Relaxed surfaces of La2Ni17 (R-3m)

Miller indices refer to the conventional cell with roughly a = 8.4 Å, c = 12.1 Å. A slab's termination, or an adsorbate's site, needn't be the most stable one. Unless it was free, the lattice is the bulk crystal's, which may come from another functional.

A (10-11) slab (8 La and 68 Ni atoms, net moment 36.4 μB), relaxed in r2SCAN:
76
Lattice="6.2753 0 0 1.4485 12.4667 0 0 0 28.0398" pbc="T T F"
Ni 1 6.489 7.98
La 5.035 4.519 8.686
La 5.824 10.746 8.74
Ni 4.729 1.345 8.923
Ni 1.869 4.528 8.894
Ni 5.445 7.597 8.899
Ni 2.627 10.781 8.928
Ni 1.485 8.497 9.146
Ni 2.292 0.478 9.174
Ni 0.741 2.204 9.179
Ni 3.034 6.738 9.157
Ni 3.033 2.695 9.917
Ni 3.76 8.944 9.939
Ni 6.964 6.197 10.314
Ni 7.693 12.441 10.279
Ni 3.842 0.667 10.927
Ni 5.427 2.446 10.92
Ni 1.108 3.732 10.925
Ni 3.067 5.106 10.905
Ni 4.575 6.899 10.926
Ni 6.156 8.688 10.911
Ni 1.829 9.988 10.933
Ni 3.785 11.345 10.928
Ni 2.185 7.536 11.547
Ni 1.452 1.291 11.552
Ni 5.44 4.841 11.813
Ni 6.171 11.088 11.824
Ni 5.409 0.834 12.688
Ni 1.451 5.276 12.678
Ni 6.139 7.065 12.684
Ni 2.175 11.517 12.691
La 3.359 2.994 13.048
Ni 6.54 3.003 13.038
Ni 3.738 6.15 13.03
La 4.088 9.228 13.042
Ni 7.267 9.236 13.033
Ni 4.461 12.386 13.041
Ni 1.084 0.971 14.022
Ni 1.813 7.198 14.018
Ni 5.434 2.018 15.01
Ni 2.632 5.165 15.002
La 5.813 5.175 14.992
Ni 6.16 8.249 14.999
Ni 3.354 11.399 15.007
La 6.533 11.407 14.998
Ni 2.171 9.118 15.349
Ni 3.033 1.103 15.356
Ni 1.446 2.892 15.362
Ni 3.764 7.334 15.352
Ni 3.733 3.327 16.227
Ni 4.449 9.547 16.216
Ni 0.712 0.632 16.493
Ni 1.445 6.877 16.488
Ni 4.597 1.269 17.113
Ni 6.105 3.063 17.135
Ni 1.789 4.436 17.115
Ni 3.745 5.722 17.12
Ni 5.331 7.501 17.112
Ni 6.836 9.29 17.112
Ni 2.517 10.647 17.106
Ni 4.464 11.947 17.128
Ni 2.208 1.971 17.726
Ni 2.928 8.194 17.761
Ni 6.139 5.473 18.123
Ni 6.86 11.691 18.1
Ni 6.139 1.43 18.883
Ni 2.156 5.964 18.86
Ni 6.881 7.69 18.865
Ni 2.86 12.138 18.894
Ni 3.728 0.572 19.14
Ni 1.028 3.641 19.146
Ni 4.444 6.823 19.117
Ni 1.719 9.854 19.112
La 4.797 9.889 19.3
La 4.138 3.649 19.353
Ni 1.897 1.68 20.06

A (10-11) slab (4 La and 34 Ni atoms, net moment 18.1 μB), relaxed in r2SCAN with the first 13 atoms held:
38
Lattice="6.2753 0 0 -0.7243 6.2333 0 0 0 27.0558" pbc="T T F"
Ni 4.8 1.314 11.523
Ni 0.831 4.849 11.859
Ni 0.86 0.829 12.69
Ni 4.827 5.283 12.69
Ni -0.268 2.992 13.036
La 2.915 2.992 13.036
Ni 2.548 6.154 13.036
Ni 5.189 0.967 14.02
Ni 0.831 2.014 15.004
La 0.463 5.176 15.004
Ni 3.646 5.176 15.004
Ni 3.242 1.106 15.35
Ni 4.827 2.885 15.35
Ni 5.997 0.248 7.985
La 1.234 4.49 8.678
Ni 1.555 1.352 8.903
Ni 4.388 4.532 8.903
Ni 3.955 0.497 9.156
Ni 5.514 2.247 9.156
Ni 3.241 2.702 9.937
Ni -0.684 6.198 10.327
Ni 2.418 0.655 10.931
Ni 0.848 2.456 10.914
Ni 5.18 3.756 10.931
Ni 3.21 5.108 10.914
Ni 2.552 3.316 16.215
Ni 5.556 0.641 16.491
Ni 1.673 1.266 17.116
Ni 0.159 3.053 17.113
Ni 4.487 4.426 17.116
Ni 2.537 5.723 17.113
Ni 4.073 1.961 17.76
Ni 0.135 5.468 18.119
Ni 0.112 1.453 18.865
Ni 4.121 5.954 18.865
Ni 2.56 0.569 19.118
Ni 5.281 3.624 19.118
La 2.201 3.628 19.271

A (11-20) slab (6 La and 51 Ni atoms, net moment 27.8 μB), relaxed in r2SCAN with the first 19 atoms held:
57
Lattice="6.2753 0 0 1.4485 9.2601 0 0 0 26.9687" pbc="T T F"
Ni 2.309 3.308 11.993
Ni 5.415 5.952 11.993
Ni 0 0 12.592
Ni 2.279 0.879 12.919
Ni 0.362 2.315 12.889
Ni 4.72 3.751 12.858
Ni 3.003 5.509 12.858
Ni 1.086 6.945 12.889
Ni 5.445 8.381 12.919
Ni 0.724 4.63 13.185
Ni 4.691 1.322 13.784
Ni 3.033 7.938 13.784
Ni 3.138 0 14.975
Ni 0.751 0.9 14.975
La 2.636 3.16 14.975
Ni 5.819 3.16 14.975
Ni 1.905 6.1 14.975
La 5.088 6.1 14.975
Ni 6.973 8.36 14.975
Ni 4.422 1.518 8.209
Ni 3.302 7.742 8.209
Ni 2.23 0.808 8.716
Ni 5.494 8.452 8.716
Ni 6.589 2.327 8.781
Ni 4.753 3.815 8.788
Ni 0.724 4.63 8.784
Ni 2.971 5.445 8.788
Ni 1.134 6.933 8.781
Ni 0 0 8.868
Ni 2.469 3.143 9.383
Ni 5.255 6.117 9.383
Ni 1.211 1.492 10.787
Ni 3.862 4.63 10.785
Ni 6.513 7.768 10.787
La 4.387 1.44 10.879
Ni 6.241 3.736 10.875
Ni 1.483 5.524 10.875
La 3.337 7.82 10.879
Ni 4.684 1.309 16.196
Ni 3.039 7.951 16.196
Ni 0.724 4.63 16.656
Ni 0.388 2.309 16.993
Ni 7.335 6.951 16.993
Ni 2.302 0.864 17.089
Ni 4.692 3.755 17.066
Ni 3.032 5.505 17.066
Ni 5.421 8.396 17.089
Ni 0 0 17.422
Ni 2.29 3.312 18.054
Ni 5.434 5.948 18.054
Ni 6.236 3.73 18.883
Ni 1.488 5.53 18.883
Ni 1.084 1.509 19.038
Ni 6.64 7.751 19.038
Ni 3.862 4.63 19.134
La 4.362 1.577 19.166
La 3.362 7.683 19.166

A (0001) slab (6 La and 51 Ni atoms, net moment 28.2 μB), relaxed in r2SCAN with the first 19 atoms held:
57
Lattice="8.3468 0 0 -4.1734 7.2285 0 0 0 26.6218" pbc="T T F"
La 0 4.819 11.84
Ni 2.383 0 11.935
Ni 5.964 0 11.935
Ni -1.191 2.064 11.935
Ni 1.191 2.064 11.935
Ni -2.982 5.165 11.935
Ni 2.982 5.165 11.935
La 4.173 2.41 12.031
Ni 0 0 13.107
Ni -2.057 3.632 13.82
Ni 2.057 3.632 13.82
Ni 0 7.194 13.82
Ni 0 2.41 13.945
Ni -2.087 6.024 13.945
Ni 2.087 6.024 13.945
Ni 2.057 1.187 14.07
Ni 6.29 1.187 14.07
Ni 4.173 4.854 14.07
Ni 0 4.819 14.782
La 0 0 7.756
La 0 4.819 7.862
Ni 3.009 0.343 8.026
Ni 5.338 0.343 8.026
Ni 1.802 2.434 8.026
Ni 6.545 2.434 8.026
Ni 2.966 4.451 8.026
Ni 5.381 4.451 8.026
Ni 4.173 2.41 8.819
Ni 0 2.376 9.763
Ni -2.116 6.04 9.763
Ni 2.116 6.04 9.763
Ni 2.083 1.203 9.946
Ni 6.264 1.203 9.946
Ni 4.173 4.823 9.946
Ni 4.173 0.01 10.106
Ni 2.095 3.609 10.106
Ni 6.251 3.609 10.106
Ni 0 0 10.728
La 4.173 2.41 15.775
Ni -1.198 2.774 15.954
Ni 1.198 2.774 15.954
Ni -2.369 4.804 15.954
Ni 2.369 4.804 15.954
Ni -1.172 6.878 15.954
Ni 1.172 6.878 15.954
La 0 0 16.052
Ni 0 4.819 17.204
Ni 2.143 1.237 17.712
Ni 6.203 1.237 17.712
Ni 4.173 4.754 17.712
Ni 4.173 0.029 18.003
Ni 0 2.426 17.957
Ni 2.111 3.6 18.003
Ni 6.235 3.6 18.003
Ni -2.072 6.015 17.957
Ni 2.072 6.015 17.957
Ni 4.173 2.41 18.447

A (01-12) slab (6 La and 51 Ni atoms, net moment 28.3 μB), relaxed in r2SCAN with the first 19 atoms held:
57
Lattice="6.2753 0 0 0 8.3468 0 0 0 28.6851" pbc="T T F"
Ni 5.189 2.087 12.45
Ni 5.189 6.26 12.45
La 2.915 4.173 13.295
Ni 6.007 4.173 13.295
Ni 3.242 1.191 13.443
Ni 3.242 7.155 13.443
Ni 5.578 0 13.865
Ni 0.831 2.057 13.886
Ni 0.831 6.29 13.886
Ni 1.689 0 14.765
Ni 4.827 2.383 14.765
Ni 4.827 5.964 14.765
Ni 2.548 2.057 15.644
Ni 2.548 6.29 15.644
Ni 4.076 0 15.665
Ni 0.136 1.191 16.087
Ni 0.136 7.155 16.087
La 0.463 4.173 16.235
Ni 3.646 4.173 16.235
Ni 5.97 2.14 7.897
Ni 5.97 6.206 7.897
La 3.535 0 8.537
Ni 0.369 0 8.771
Ni 3.996 2.992 8.898
Ni 3.996 5.355 8.898
Ni 0.071 4.173 9.223
Ni 1.565 2.1 9.311
Ni 1.565 6.247 9.311
Ni 5.547 1.757 10.121
Ni 2.402 4.173 10.116
Ni 5.547 6.59 10.121
Ni 3.274 2.109 11.006
Ni 4.855 4.173 11.048
Ni 3.274 6.238 11.006
Ni 0.86 2.982 11.483
Ni 0.86 5.365 11.483
La 1.199 0 11.627
Ni 4.37 0 11.565
Ni 4.469 2.081 17.107
Ni 4.469 6.266 17.107
La 2.193 0 17.876
Ni 5.286 0 17.973
Ni 2.517 2.98 18.037
Ni 2.517 5.367 18.037
Ni 0.109 2.095 18.515
Ni 4.821 4.173 18.498
Ni 0.109 6.252 18.515
Ni 0.977 4.173 19.389
Ni 4.092 1.799 19.481
Ni 4.092 6.548 19.481
Ni 1.82 2.089 20.179
Ni 3.282 4.173 20.198
Ni 1.82 6.257 20.179
Ni 2.897 0 20.547
Ni 5.677 3.006 20.588
Ni 5.677 5.34 20.588
La 6.023 0 20.894

A (11-23) slab (8 La and 68 Ni atoms, net moment 37.7 μB), relaxed in r2SCAN with the first 27 atoms held:
76
Lattice="6.2753 0 0 -0.7243 13.3488 0 0 0 27.6313" pbc="T T F"
Ni 1.555 3.287 12.257
La 1.187 9.944 12.299
Ni 4.37 9.944 12.299
Ni 0.456 1.096 12.437
La 3.639 1.096 12.437
Ni 2.413 5.52 12.368
Ni 5.189 12.195 12.368
Ni 3.272 7.754 12.479
Ni 5.551 3.285 13.195
Ni 4.8 5.832 13.212
Ni 0.86 7.096 13.195
Ni 3.242 11.699 13.61
Ni 0.831 12.665 13.726
Ni 5.189 8.28 13.816
Ni 3.272 3.896 13.906
Ni 0.86 4.861 14.021
Ni 3.242 9.465 14.437
Ni 5.578 10.728 14.419
Ni 4.827 13.275 14.437
La 1.187 2.116 15.194
Ni 4.37 2.116 15.194
Ni 0.831 8.807 15.152
Ni 5.189 4.366 15.263
Ni -0.268 6.616 15.332
La 2.915 6.616 15.332
Ni 1.689 11.04 15.263
Ni 2.548 13.274 15.374
Ni 4.758 0.743 8.014
Ni 2.252 1.619 8.098
Ni 0.015 2.309 8.686
Ni 0.107 13.109 8.738
Ni 4.048 11.908 8.768
La 1.954 4.529 9.31
Ni 3.15 0.007 9.514
Ni 5.18 4.429 9.48
Ni -0.3 6.663 9.513
La 3.613 8.884 9.481
Ni 1.556 11.12 9.459
Ni 3.969 2.328 9.614
Ni 0.423 8.98 9.726
Ni 5.578 11.069 10.232
Ni 5.546 0.305 10.33
Ni 1.592 1.631 10.337
Ni 3.98 6.194 10.719
Ni 1.571 7.17 10.846
Ni 5.896 2.753 10.938
Ni 3.279 11.691 11.023
Ni 0.861 12.712 11.172
Ni 3.937 3.955 11.534
Ni 0.053 5.205 11.523
Ni 5.536 7.76 11.529
Ni 4.844 8.782 16.118
Ni 4.055 11.351 16.12
Ni 0.17 12.612 16.101
Ni 3.234 3.857 16.451
Ni 0.83 4.867 16.597
Ni 5.208 0.465 16.693
Ni 2.535 9.384 16.791
Ni 0.122 10.369 16.912
Ni 3.24 1.598 17.307
Ni 5.561 2.907 17.286
Ni 4.82 5.516 17.312
Ni 0.856 0.908 18.036
Ni 3.715 7.603 18.011
Ni 1.665 3.219 18.107
Ni 4.4 9.927 18.123
Ni 2.532 5.437 18.203
La 0.529 7.685 18.206
Ni 5.205 12.145 18.157
La 2.154 12.057 18.32
Ni 4.821 0.953 18.943
Ni 4 3.506 18.901
Ni 0.065 4.715 18.873
Ni 2.576 1.655 19.549
Ni 4.4 5.882 19.53
Ni 0.085 2.504 19.632
